Relaxed structures: SrZrO3/LaInO3 on LaScO3(001)

Each layer is strained to the substrate's lattice, and an alloy is one ordered cell. In a superlattice, the layers' middles were held while the interfaces relaxed.

Bulk LaInO3, strained in its (001) plane, started from a⁻a⁻c⁻ tilts (LaInO3), relaxed in r2SCAN:
{"group": "C2/c", "cell": {"a": 10.245, "b": 5.733, "c": 5.733, "beta": 124.02}, "sites": [["In", "4d", 0.25, 0.25, 0.5], ["La", "4e", 0, 0.2294, 0.75], ["O", "4e", 0, 0.3658, 0.25], ["O", "8f", 0.1795, 0.0001, 0.1795]]}

A superlattice of the two layers (11 In, 11 La, 72 O, 13 Sr and 13 Zr atoms), relaxed in r2SCAN:
120
Lattice="5.733 0 0 0 5.733 0 0 0 50.1292" pbc="T T T"
In 0.013 5.727 -0.001
O 4.026 1.219 0.505
O 4.53 4.028 0.494
O 0.599 0.204 2.131
La 5.671 2.603 2.095
O 2.296 3.052 2.08
La 2.926 5.496 2.103
O 4.008 1.155 3.698
O 4.587 4.017 3.687
In 5.724 0.002 4.217
In 2.876 2.873 4.216
O 1.142 1.731 4.715
O 1.729 4.593 4.713
La 2.785 0.265 6.318
O 3.495 2.646 6.32
La 0.082 3.129 6.319
O 5.106 5.512 6.318
O 1.143 1.72 7.912
O 1.723 4.587 7.912
In 0 0 8.425
In 2.866 2.866 8.425
O 4.01 1.146 8.938
O 4.59 4.013 8.938
O 0.626 0.221 10.531
La 5.654 2.604 10.531
O 2.24 3.087 10.531
La 2.946 5.47 10.531
O 4.01 1.146 12.124
O 4.59 4.013 12.124
In 0 0 12.638
In 2.866 2.866 12.638
O 1.143 1.72 13.151
O 1.723 4.587 13.151
La 2.787 0.263 14.744
O 3.493 2.646 14.744
La 0.079 3.129 14.744
O 5.107 5.512 14.744
O 1.143 1.716 16.328
O 1.721 4.584 16.332
In 2.867 2.864 16.85
In 5.728 5.732 16.85
O 4.002 1.139 17.371
O 4.59 4.01 17.38
O 2.243 3.079 18.944
O 0.616 0.218 18.95
La 5.654 2.604 18.979
La 2.934 5.464 18.966
O 3.995 1.131 20.576
O 4.577 3.993 20.612
In 2.841 2.846 21.06
In 0.001 5.726 21.058
O 1.09 1.741 21.515
O 1.65 4.515 21.544
Sr 2.801 0.215 23.101
La 0.065 3.124 23.083
O 3.421 2.746 23.215
O 5.249 5.563 23.222
O 1.159 1.721 24.847
O 1.643 4.527 24.88
Zr 5.71 0.026 25.235
Zr 2.886 2.88 25.236
O 4.049 1.202 25.613
O 4.539 4.069 25.591
O 0.424 0.117 27.312
Sr 5.699 2.703 27.33
O 2.452 2.971 27.312
Sr 2.902 5.558 27.34
O 4.062 1.2 29.083
O 4.538 4.069 29.076
Zr 0.006 0.006 29.387
Zr 2.864 2.869 29.388
O 1.188 1.687 29.701
O 1.681 4.552 29.696
Sr 2.84 0.172 31.469
O 3.263 2.774 31.462
Sr 0.029 3.04 31.469
O 5.339 5.638 31.461
O 1.185 1.682 33.235
O 1.681 4.548 33.235
Zr 0 0 33.538
Zr 2.866 2.866 33.538
O 4.052 1.185 33.842
O 4.548 4.051 33.842
O 0.395 0.097 35.612
Sr 5.705 2.697 35.612
O 2.472 2.963 35.612
Sr 2.895 5.563 35.612
O 4.052 1.185 37.383
O 4.548 4.051 37.383
Zr 0 0 37.686
Zr 2.866 2.866 37.686
O 1.185 1.682 37.989
O 1.681 4.548 37.989
Sr 2.838 0.17 39.76
O 3.261 2.77 39.76
Sr 0.028 3.036 39.76
O 5.338 5.636 39.76
O 1.186 1.68 41.526
O 1.68 4.546 41.528
Zr 2.865 2.865 41.833
Zr 0.001 5.731 41.841
O 4.051 1.185 42.137
O 4.544 4.051 42.138
O 0.397 0.098 43.908
Sr 5.7 2.692 43.907
O 2.465 2.959 43.909
Sr 2.893 5.561 43.906
O 4.054 1.193 45.661
O 4.538 4.053 45.662
Zr 5.723 0.002 46
Zr 2.868 2.866 45.972
O 1.194 1.677 46.301
O 1.677 4.538 46.289
Sr 2.827 0.176 48.035
Sr 0.035 3.063 48.046
O 5.296 5.609 48.026
O 3.29 2.751 48.074
O 1.792 4.607 49.844
O 1.143 1.78 49.854
Zr 2.833 2.871 50.11
